Relaxed crystal structures

LiCo2 (Fd-3m), relaxed in PBE:
{"group": "Fd-3m", "origin": 2, "cell": {"a": 6.713}, "sites": [["Li", "8a", 0.125, 0.125, 0.125], ["Co", "16d", 0.5, 0.5, 0.5]]}
